Relaxed structures: Im-3m Li(110) on Pm-3m TmTl(110)

9 cells of Li(110) on 4 of TmTl(110), with [1-11] along [1-12]; the film is strained by +0.6% and +0.6% in the plane and −0.4% along its normal. The learned potential PET-MAD placed the film on the substrate, for up to three pairs of terminations. DFT then relaxed up to 6 Å on each side of the interface, with the rest of the substrate held and the rest of the film rigid, and the same atoms of each slab alone.

The interface (Li45Tl20Tm20), relaxed in r2SCAN+rVV10:
85
Lattice="7.4147 5.243 0 -7.4147 5.243 0 0 0 38.4" pbc="T T F"
Tl -1.862 2.63 7.687
Tl 1.846 2.63 7.687
Tl -1.862 7.873 7.687
Tl 1.846 7.873 7.687
Tm -0.008 0.01 7.786
Tm -3.715 5.253 7.786
Tm -0.008 5.253 7.786
Tm 3.699 5.253 7.786
Tm -3.711 2.627 10.513
Tm -0.004 2.627 10.513
Tm 3.704 2.627 10.513
Tl -5.563 5.252 10.493
Tl -1.856 5.252 10.493
Tl 1.852 5.252 10.493
Tl 5.559 5.252 10.493
Tm -0.004 7.87 10.513
Tm 0 0 13.191
Tl -1.854 2.622 13.191
Tl 1.854 2.622 13.191
Tm -3.707 5.243 13.191
Tm 0 5.243 13.191
Tm 3.707 5.243 13.191
Tl -1.854 7.865 13.191
Tl 1.854 7.864 13.191
Tl -5.536 5.13 15.782
Tl -1.858 5.136 15.808
Tl 1.82 5.145 15.782
Tl 5.561 5.142 15.78
Tm -0.022 2.526 15.903
Tm -3.689 7.762 15.895
Tm -0.009 7.757 15.921
Tm 3.709 7.768 15.921
Tm 3.658 5.147 18.387
Tm 0.032 10.338 18.394
Tm -3.653 5.075 18.485
Tm -0.075 5.121 18.488
Tl 1.872 2.478 18.557
Tl 1.825 7.724 18.69
Tl -1.899 7.805 18.749
Tl -1.825 2.405 18.765
Li 0.443 2.025 20.884
Li 3.283 3.039 20.901
Li 3.512 7.46 20.923
Li 0.126 8.038 20.931
Li 5.56 5.167 21.015
Li -1.591 3.843 21.19
Li -5.241 4.952 21.15
Li 1.488 5.314 21.154
Li -2.173 6.371 21.183
Li -2.168 1.559 23.523
Li -3.205 4.358 23.544
Li 2.974 4.912 23.525
Li -6.808 5.342 23.501
Li -0.542 5.933 23.541
Li 1.83 7.776 23.542
Li -1.676 8.693 23.504
Li 0.381 3.235 23.569
Li -4.218 7.016 23.563
Li -0.656 0.784 25.982
Li 1.815 2.532 25.982
Li -1.48 3.697 25.982
Li 4.287 4.279 25.982
Li -4.776 4.862 25.982
Li 0.991 5.444 25.982
Li -2.304 6.61 25.982
Li 3.463 7.192 25.982
Li 0.168 8.357 25.982
Li 0.163 3.106 28.391
Li -3.132 4.271 28.391
Li 2.634 4.854 28.391
Li -6.428 5.436 28.391
Li -0.661 6.019 28.391
Li 5.106 6.601 28.391
Li -3.956 7.184 28.391
Li 1.811 7.766 28.391
Li -1.485 8.932 28.391
Li -0.665 0.784 30.745
Li 1.806 2.532 30.745
Li -1.489 3.697 30.745
Li 4.278 4.279 30.745
Li -4.785 4.862 30.745
Li 0.982 5.444 30.745
Li -2.313 6.61 30.745
Li 3.454 7.192 30.745
Li 0.159 8.357 30.745

The strained slab of Im-3m Li(110) alone (Li45), relaxed in r2SCAN+rVV10:
45
Lattice="7.4147 5.243 0 -7.4147 5.243 0 0 0 23.04" pbc="T T F"
Li -0.666 0.795 6.76
Li 1.806 2.543 6.76
Li -1.49 3.708 6.76
Li 4.277 4.29 6.76
Li -4.785 4.873 6.76
Li 0.982 5.455 6.76
Li -2.313 6.62 6.76
Li 3.454 7.203 6.76
Li 0.158 8.368 6.76
Li 0.164 3.12 9.113
Li -3.131 4.285 9.113
Li 2.635 4.867 9.113
Li -6.427 5.45 9.113
Li -0.66 6.032 9.113
Li 5.107 6.615 9.113
Li -3.955 7.197 9.113
Li 1.812 7.78 9.113
Li -1.484 8.945 9.113
Li -0.656 0.794 11.517
Li 1.815 2.542 11.517
Li -1.48 3.707 11.517
Li 4.287 4.289 11.517
Li -4.775 4.872 11.517
Li 0.991 5.454 11.517
Li -2.304 6.62 11.517
Li 3.463 7.202 11.517
Li 0.168 8.367 11.517
Li 0.163 3.116 13.925
Li -3.132 4.281 13.925
Li 2.634 4.864 13.925
Li -6.428 5.446 13.925
Li -0.661 6.029 13.925
Li 5.106 6.611 13.925
Li -3.956 7.194 13.925
Li 1.811 7.776 13.925
Li -1.485 8.941 13.925
Li -0.665 0.794 16.28
Li 1.806 2.542 16.28
Li -1.489 3.707 16.28
Li 4.278 4.289 16.28
Li -4.785 4.872 16.28
Li 0.982 5.454 16.28
Li -2.313 6.619 16.28
Li 3.454 7.202 16.28
Li 0.159 8.367 16.28
